Relaxed structures from a DFT study of MoH adsorbed on Mo/N-terminated β-Mo2N(001)

They can include metastable forms and reference structures, such as a clean host or a free molecule. Learned potentials proposed many of the starting structures, and made any amorphous part.

A slab (HMo73N36), relaxed in rev-vdW-DF2 with the first 72 atoms held:
110
Lattice="12.0037 0 0 -3.0009 9.0027 0 0 0 25" pbc="T T F"
Mo 1.511 1.5 6
Mo 7.512 1.5 6
Mo -1.49 4.501 6
Mo 4.511 4.501 6
Mo 1.51 7.502 6
Mo 7.512 7.502 6
N 0.01 0 6.094
N 6.012 0 6.094
N 3.011 3.001 6.094
N 9.013 3.001 6.094
N 0.01 6.002 6.094
N 6.012 6.002 6.094
Mo 4.511 1.5 6.188
Mo 10.513 1.5 6.188
Mo 1.511 4.501 6.188
Mo 7.512 4.501 6.188
Mo -1.49 7.502 6.188
Mo 4.511 7.502 6.188
Mo 3.011 0 7.997
Mo 9.013 0 7.997
Mo 0.01 3.001 7.997
Mo 6.012 3.001 7.997
Mo 3.011 6.002 7.997
Mo 9.013 6.002 7.997
N 1.511 1.5 8.091
N 7.512 1.5 8.091
N -1.49 4.501 8.091
N 4.511 4.501 8.091
N 1.51 7.502 8.091
N 7.512 7.502 8.091
Mo 0.01 0 8.185
Mo 6.012 0 8.185
Mo 3.011 3.001 8.185
Mo 9.013 3.001 8.185
Mo 0.01 6.002 8.185
Mo 6.012 6.002 8.185
Mo 4.511 1.5 9.993
Mo 10.513 1.5 9.993
Mo 1.511 4.501 9.993
Mo 7.512 4.501 9.993
Mo -1.49 7.502 9.993
Mo 4.511 7.502 9.993
N 3.011 0 10.088
N 9.013 0 10.088
N 0.01 3.001 10.088
N 6.012 3.001 10.088
N 3.011 6.002 10.088
N 9.013 6.002 10.088
Mo 1.511 1.5 10.182
Mo 7.512 1.5 10.182
Mo -1.49 4.501 10.182
Mo 4.511 4.501 10.182
Mo 1.51 7.502 10.182
Mo 7.512 7.502 10.182
Mo 0.01 0 11.99
Mo 6.012 0 11.99
Mo 3.011 3.001 11.99
Mo 9.013 3.001 11.99
Mo 0.01 6.002 11.99
Mo 6.012 6.002 11.99
N 4.511 1.5 12.084
N 10.513 1.5 12.084
N 1.511 4.501 12.084
N 7.512 4.501 12.084
N -1.49 7.502 12.084
N 4.511 7.502 12.084
Mo 3.011 0 12.178
Mo 9.013 0 12.178
Mo 0.01 3.001 12.178
Mo 6.012 3.001 12.178
Mo 3.011 6.002 12.178
Mo 9.013 6.002 12.178
N 5.999 0.005 14.049
N 9.029 2.98 14.048
N 6.02 5.991 14.05
Mo 7.482 1.511 14.105
N 2.994 3.018 14.054
Mo 4.533 4.505 14.144
N 0.008 6.003 14.058
Mo 1.5 7.53 14.142
Mo 7.533 7.47 14.099
N -2.989 8.996 14.051
Mo 1.494 1.51 14.162
Mo 4.509 1.528 14.247
Mo 10.575 1.55 14.239
Mo -1.473 4.488 14.162
Mo 7.523 4.48 14.244
Mo 4.501 7.491 14.234
Mo 1.467 4.468 14.254
Mo -1.491 7.499 14.262
Mo 3.007 0.004 15.986
Mo 0.002 2.988 15.993
Mo 3.029 2.978 16.044
Mo 6.012 3.001 15.99
Mo 9.017 3.041 16.043
Mo 9.009 5.991 15.984
Mo 0.05 0.013 16.053
Mo -0.008 6.006 16.051
Mo 3.035 6.043 16.07
Mo 5.938 6.037 16.098
Mo 3.072 8.946 16.095
N 7.517 1.578 16.249
N 7.6 7.486 16.232
Mo 5.957 8.932 16.151
N 1.513 1.523 16.349
N -1.467 4.494 16.348
N 4.513 4.454 16.289
N 1.452 7.531 16.276
Mo 4.665 7.639 17.689
H 3.203 6.227 17.849

A slab (HMo73N36), relaxed in rev-vdW-DF2 with the first 72 atoms held:
110
Lattice="12.0037 0 0 -3.0009 9.0027 0 0 0 25" pbc="T T F"
Mo 1.511 1.5 6
Mo 7.512 1.5 6
Mo -1.49 4.501 6
Mo 4.511 4.501 6
Mo 1.51 7.502 6
Mo 7.512 7.502 6
N 0.01 0 6.094
N 6.012 0 6.094
N 3.011 3.001 6.094
N 9.013 3.001 6.094
N 0.01 6.002 6.094
N 6.012 6.002 6.094
Mo 4.511 1.5 6.188
Mo 10.513 1.5 6.188
Mo 1.511 4.501 6.188
Mo 7.512 4.501 6.188
Mo -1.49 7.502 6.188
Mo 4.511 7.502 6.188
Mo 3.011 0 7.997
Mo 9.013 0 7.997
Mo 0.01 3.001 7.997
Mo 6.012 3.001 7.997
Mo 3.011 6.002 7.997
Mo 9.013 6.002 7.997
N 1.511 1.5 8.091
N 7.512 1.5 8.091
N -1.49 4.501 8.091
N 4.511 4.501 8.091
N 1.51 7.502 8.091
N 7.512 7.502 8.091
Mo 0.01 0 8.185
Mo 6.012 0 8.185
Mo 3.011 3.001 8.185
Mo 9.013 3.001 8.185
Mo 0.01 6.002 8.185
Mo 6.012 6.002 8.185
Mo 4.511 1.5 9.993
Mo 10.513 1.5 9.993
Mo 1.511 4.501 9.993
Mo 7.512 4.501 9.993
Mo -1.49 7.502 9.993
Mo 4.511 7.502 9.993
N 3.011 0 10.088
N 9.013 0 10.088
N 0.01 3.001 10.088
N 6.012 3.001 10.088
N 3.011 6.002 10.088
N 9.013 6.002 10.088
Mo 1.511 1.5 10.182
Mo 7.512 1.5 10.182
Mo -1.49 4.501 10.182
Mo 4.511 4.501 10.182
Mo 1.51 7.502 10.182
Mo 7.512 7.502 10.182
Mo 0.01 0 11.99
Mo 6.012 0 11.99
Mo 3.011 3.001 11.99
Mo 9.013 3.001 11.99
Mo 0.01 6.002 11.99
Mo 6.012 6.002 11.99
N 4.511 1.5 12.084
N 10.513 1.5 12.084
N 1.511 4.501 12.084
N 7.512 4.501 12.084
N -1.49 7.502 12.084
N 4.511 7.502 12.084
Mo 3.011 0 12.178
Mo 9.013 0 12.178
Mo 0.01 3.001 12.178
Mo 6.012 3.001 12.178
Mo 3.011 6.002 12.178
Mo 9.013 6.002 12.178
N 6.001 0.016 14.047
N 3.006 3.002 14.05
N 6.001 6.008 14.031
Mo 7.556 1.475 14.109
N 9.019 3.001 14.054
Mo 4.482 4.552 14.071
N 0.014 6 14.061
N -2.98 8.982 14.057
Mo 4.438 1.435 14.23
Mo 1.523 1.491 14.167
Mo 10.511 1.467 14.246
Mo 7.558 4.548 14.247
Mo 10.492 4.503 14.16
Mo 1.491 7.517 14.163
Mo 7.502 7.465 14.162
Mo 1.526 4.515 14.259
Mo -1.467 7.513 14.258
Mo 4.507 7.524 14.257
Mo 0.01 0.024 16.047
Mo 3.012 0.01 15.992
Mo 9.012 0.011 15.989
Mo 0.013 2.994 15.978
Mo 2.975 2.975 16.049
Mo 3.002 6.006 15.974
Mo 3.001 8.972 16.041
Mo 6.035 3.039 16.138
Mo 9.041 3.077 16.104
Mo 8.983 5.949 16.063
Mo 0.03 5.992 16.055
Mo 6.121 5.969 16.143
N 7.521 1.433 16.24
N 4.427 4.529 16.182
N -1.423 4.505 16.328
N 1.486 7.517 16.346
N 7.544 7.549 16.297
N 1.504 1.489 16.354
Mo 7.242 4.186 17.705
H 6.364 5.855 17.996

A slab (HMo73N36), relaxed in rev-vdW-DF2 with the first 72 atoms held:
110
Lattice="12.0037 0 0 -3.0009 9.0027 0 0 0 25" pbc="T T F"
Mo 1.511 1.5 6
Mo 7.512 1.5 6
Mo -1.49 4.501 6
Mo 4.511 4.501 6
Mo 1.51 7.502 6
Mo 7.512 7.502 6
N 0.01 0 6.094
N 6.012 0 6.094
N 3.011 3.001 6.094
N 9.013 3.001 6.094
N 0.01 6.002 6.094
N 6.012 6.002 6.094
Mo 4.511 1.5 6.188
Mo 10.513 1.5 6.188
Mo 1.511 4.501 6.188
Mo 7.512 4.501 6.188
Mo -1.49 7.502 6.188
Mo 4.511 7.502 6.188
Mo 3.011 0 7.997
Mo 9.013 0 7.997
Mo 0.01 3.001 7.997
Mo 6.012 3.001 7.997
Mo 3.011 6.002 7.997
Mo 9.013 6.002 7.997
N 1.511 1.5 8.091
N 7.512 1.5 8.091
N -1.49 4.501 8.091
N 4.511 4.501 8.091
N 1.51 7.502 8.091
N 7.512 7.502 8.091
Mo 0.01 0 8.185
Mo 6.012 0 8.185
Mo 3.011 3.001 8.185
Mo 9.013 3.001 8.185
Mo 0.01 6.002 8.185
Mo 6.012 6.002 8.185
Mo 4.511 1.5 9.993
Mo 10.513 1.5 9.993
Mo 1.511 4.501 9.993
Mo 7.512 4.501 9.993
Mo -1.49 7.502 9.993
Mo 4.511 7.502 9.993
N 3.011 0 10.088
N 9.013 0 10.088
N 0.01 3.001 10.088
N 6.012 3.001 10.088
N 3.011 6.002 10.088
N 9.013 6.002 10.088
Mo 1.511 1.5 10.182
Mo 7.512 1.5 10.182
Mo -1.49 4.501 10.182
Mo 4.511 4.501 10.182
Mo 1.51 7.502 10.182
Mo 7.512 7.502 10.182
Mo 0.01 0 11.99
Mo 6.012 0 11.99
Mo 3.011 3.001 11.99
Mo 9.013 3.001 11.99
Mo 0.01 6.002 11.99
Mo 6.012 6.002 11.99
N 4.511 1.5 12.084
N 10.513 1.5 12.084
N 1.511 4.501 12.084
N 7.512 4.501 12.084
N -1.49 7.502 12.084
N 4.511 7.502 12.084
Mo 3.011 0 12.178
Mo 9.013 0 12.178
Mo 0.01 3.001 12.178
Mo 6.012 3.001 12.178
Mo 3.011 6.002 12.178
Mo 9.013 6.002 12.178
N 0.005 0 14.05
N 3 3.007 14.032
N -0.001 6.017 14.047
Mo 1.481 1.551 14.072
N 9.016 2.997 14.061
N 6.023 5.98 14.057
Mo 1.555 7.476 14.11
N 3.017 9.001 14.053
Mo 4.557 1.549 14.246
Mo 7.492 1.501 14.16
Mo 4.502 4.464 14.162
Mo 10.494 4.516 14.163
Mo -1.564 7.437 14.23
Mo 4.509 7.47 14.246
Mo 7.525 7.492 14.166
Mo 10.528 1.514 14.259
Mo 1.506 4.522 14.258
Mo 7.537 4.514 14.257
Mo 0.001 3.005 15.975
Mo 0.001 5.972 16.041
Mo 3.009 6.01 15.99
Mo 6.01 6.026 16.047
Mo 9.013 6.01 15.993
Mo 6.013 8.994 15.978
Mo 8.974 8.978 16.049
Mo 3.034 0.041 16.14
Mo 6.035 0.079 16.104
Mo 5.979 2.944 16.062
Mo 3.12 2.966 16.143
Mo 9.032 2.993 16.055
N 1.424 1.527 16.184
N 1.521 7.436 16.242
N 7.58 1.504 16.327
N 4.544 4.546 16.297
N 10.49 4.517 16.346
N 7.505 7.49 16.354
Mo 4.239 1.181 17.714
H 3.363 2.85 17.997

A slab (HMo73N36), relaxed in rev-vdW-DF2 with the first 72 atoms held:
110
Lattice="12.0037 0 0 -3.0009 9.0027 0 0 0 25" pbc="T T F"
Mo 1.511 1.5 6
Mo 7.512 1.5 6
Mo -1.49 4.501 6
Mo 4.511 4.501 6
Mo 1.51 7.502 6
Mo 7.512 7.502 6
N 0.01 0 6.094
N 6.012 0 6.094
N 3.011 3.001 6.094
N 9.013 3.001 6.094
N 0.01 6.002 6.094
N 6.012 6.002 6.094
Mo 4.511 1.5 6.188
Mo 10.513 1.5 6.188
Mo 1.511 4.501 6.188
Mo 7.512 4.501 6.188
Mo -1.49 7.502 6.188
Mo 4.511 7.502 6.188
Mo 3.011 0 7.997
Mo 9.013 0 7.997
Mo 0.01 3.001 7.997
Mo 6.012 3.001 7.997
Mo 3.011 6.002 7.997
Mo 9.013 6.002 7.997
N 1.511 1.5 8.091
N 7.512 1.5 8.091
N -1.49 4.501 8.091
N 4.511 4.501 8.091
N 1.51 7.502 8.091
N 7.512 7.502 8.091
Mo 0.01 0 8.185
Mo 6.012 0 8.185
Mo 3.011 3.001 8.185
Mo 9.013 3.001 8.185
Mo 0.01 6.002 8.185
Mo 6.012 6.002 8.185
Mo 4.511 1.5 9.993
Mo 10.513 1.5 9.993
Mo 1.511 4.501 9.993
Mo 7.512 4.501 9.993
Mo -1.49 7.502 9.993
Mo 4.511 7.502 9.993
N 3.011 0 10.088
N 9.013 0 10.088
N 0.01 3.001 10.088
N 6.012 3.001 10.088
N 3.011 6.002 10.088
N 9.013 6.002 10.088
Mo 1.511 1.5 10.182
Mo 7.512 1.5 10.182
Mo -1.49 4.501 10.182
Mo 4.511 4.501 10.182
Mo 1.51 7.502 10.182
Mo 7.512 7.502 10.182
Mo 0.01 0 11.99
Mo 6.012 0 11.99
Mo 3.011 3.001 11.99
Mo 9.013 3.001 11.99
Mo 0.01 6.002 11.99
Mo 6.012 6.002 11.99
N 4.511 1.5 12.084
N 10.513 1.5 12.084
N 1.511 4.501 12.084
N 7.512 4.501 12.084
N -1.49 7.502 12.084
N 4.511 7.502 12.084
Mo 3.011 0 12.178
Mo 9.013 0 12.178
Mo 0.01 3.001 12.178
Mo 6.012 3.001 12.178
Mo 3.011 6.002 12.178
Mo 9.013 6.002 12.178
N 9.014 3.003 14.047
N 0.017 6.001 14.049
N 6.003 0.01 14.068
N 3.001 2.995 14.051
Mo -1.426 4.439 14.074
Mo 4.498 4.51 14.087
N 6.01 6.021 14.071
Mo 7.531 7.479 14.06
N -2.98 9.001 14.067
Mo 1.514 1.482 14.18
Mo 7.473 1.547 14.167
Mo 1.505 7.507 14.174
Mo 4.507 1.506 14.267
Mo 10.536 1.518 14.253
Mo 1.516 4.497 14.26
Mo 7.479 4.503 14.259
Mo -1.453 7.54 14.25
Mo 4.498 7.482 14.269
Mo 8.926 0.08 15.931
Mo 0.005 2.985 15.992
Mo 5.983 3.033 15.971
Mo 9.001 2.991 16.036
Mo 0.044 6.009 16.042
Mo 3.021 6.018 15.967
Mo 0.002 9 15.99
Mo 0.083 0.043 16.098
Mo 6.024 0 16.056
Mo 2.994 2.993 16.051
Mo 9.076 5.929 16.068
N 7.397 7.744 16.131
N 4.477 4.521 16.24
Mo 6.073 5.925 16.215
N -1.438 4.464 16.275
N 1.514 7.518 16.346
N 1.552 1.527 16.393
N 7.435 1.582 16.36
Mo 7.839 6.814 17.807
H 6.247 5.762 18.082
